Relaxed point defects in Cu2MgSiSe3S (Cm)

Each is one defect in a periodic cell, named by the atoms that it adds and removes. Nearby atoms may have rearranged, and its site needn't be the most stable one. Unless it was free, the lattice is the bulk crystal's, which may come from another functional.

One Cu vacancy (Cu15Mg8S8Se24Si8), relaxed in r2SCAN:
63
Lattice="-7.9224 -7.9372 0.0108 -7.9224 7.9372 0.0108 23.6562 0 -10.7347" pbc="T T T"
Cu 15.723 -1.923 -10.678
Cu 15.739 6.083 -10.704
Se 16.021 -4.053 -9.589
S 11.615 -3.976 -9.45
S 7.594 0.031 -9.458
Se 11.986 0.014 -9.518
S 15.552 -0.006 -9.452
Se 19.909 0.002 -9.512
Se 15.97 3.966 -9.517
S 11.62 3.97 -9.437
Mg 13.816 -3.997 -8.261
Mg 9.71 0.027 -8.226
Mg 17.688 0.005 -8.183
Si 9.857 3.992 -8.163
Mg 13.746 3.963 -8.17
Si 9.896 -3.959 -8.136
Si 5.942 -0.027 -8.141
Si 13.828 -0.013 -8.143
Se 9.857 -2.121 -6.758
Se 5.884 1.818 -6.751
Se 9.859 2.159 -6.755
Se 5.887 6.081 -6.762
Se 5.894 -6.13 -6.729
Se 1.929 -2.135 -6.727
Se 5.878 -1.835 -6.718
Se 1.929 2.157 -6.725
Cu 3.897 -6.066 -5.357
Cu -0.064 -2.087 -5.359
Cu 7.871 -2.103 -5.371
Cu 3.895 -1.873 -5.35
Cu 3.915 1.878 -5.357
Cu 7.864 2.099 -5.389
Cu 3.911 6.064 -5.363
Cu -0.055 2.095 -5.33
Se 4.124 -3.968 -4.152
Se 8.11 0.003 -4.166
S -0.241 -3.968 -4.082
S -4.16 -0.003 -4.055
Se 0.176 -0.006 -4.132
S 3.738 0.002 -4.08
S -0.234 3.977 -4.061
Se 4.103 3.973 -4.134
Si -1.963 -3.955 -2.766
Mg 1.902 -3.978 -2.821
Si -5.896 -0.011 -2.76
Mg 5.876 0.014 -2.832
Si 2.026 0.034 -2.742
Mg -2.03 0.084 -2.744
Si -1.967 3.946 -2.74
Mg 1.885 3.893 -2.745
Se -9.898 -2.124 -1.373
Se -1.971 -2.13 -1.376
Se -5.949 -1.833 -1.366
Se -5.921 1.814 -1.366
Se -9.907 2.157 -1.362
Se -5.941 6.101 -1.378
Se -6.044 -6.165 -1.302
Se -1.861 2.204 -1.314
Cu -11.884 -2.09 0.008
Cu -3.962 -2.09 0.002
Cu -7.92 1.871 0.003
Cu -11.942 2.109 -0.036
Cu -3.897 2.092 -0.041

One S vacancy (Cu16Mg8S7Se24Si8), relaxed in r2SCAN:
63
Lattice="-7.9224 -7.9372 0.0108 -7.9224 7.9372 0.0108 23.6562 0 -10.7347" pbc="T T T"
Cu 15.696 -1.94 -10.692
Cu 15.696 1.939 -10.692
Cu 15.617 -6.705 -10.191
Cu 15.617 6.704 -10.191
Se 15.962 -4.152 -9.559
Se 12.054 0 -9.562
Se 19.985 0 -9.609
Se 15.962 4.151 -9.559
S 11.599 -3.97 -9.462
S 11.599 3.969 -9.462
S 15.598 0 -9.448
Si 6.191 0 -8.488
Mg 9.74 0 -8.398
Mg 13.742 -3.978 -8.191
Si 9.879 -3.921 -8.159
Mg 17.78 0 -8.212
Si 9.879 3.92 -8.159
Mg 13.742 3.978 -8.191
Si 13.865 0 -8.141
Se 5.944 -1.751 -6.879
Se 5.944 1.75 -6.879
Se 1.942 -2.177 -6.766
Se 9.859 -2.072 -6.802
Se 9.859 2.071 -6.802
Se 1.942 2.176 -6.766
Se 5.902 -6.109 -6.741
Se 5.902 6.108 -6.741
Cu 3.894 -6.05 -5.356
Cu -0.031 -2.104 -5.357
Cu 7.843 -2.1 -5.429
Cu 3.972 -1.836 -5.431
Cu 3.972 1.835 -5.431
Cu -0.031 2.103 -5.357
Cu 7.843 2.099 -5.429
Cu 3.894 6.049 -5.356
Se 4.133 -3.94 -4.15
Se 8.075 0 -4.18
Se 4.133 3.94 -4.15
S -0.213 -3.984 -4.084
S -4.204 0 -4.063
Se 0.162 0 -4.146
S -0.213 3.984 -4.084
S 3.704 0 -4.05
Si -1.928 -3.946 -2.758
Mg 1.899 -3.918 -2.759
Si -5.943 0 -2.768
Mg -2.075 0 -2.786
Mg 5.866 0 -2.822
Si -1.928 3.945 -2.758
Mg 1.899 3.917 -2.759
Si 1.972 0 -2.724
Se -9.926 -2.158 -1.366
Se -5.976 -1.833 -1.373
Se -5.976 1.832 -1.373
Se -9.926 2.157 -1.366
Se -1.936 -2.131 -1.331
Se -1.936 2.13 -1.331
Se -6.096 -6.17 -1.244
Se -6.096 6.169 -1.244
Cu -11.946 -2.107 -0.03
Cu -3.984 -2.094 -0.041
Cu -11.946 2.106 -0.03
Cu -3.984 2.094 -0.041
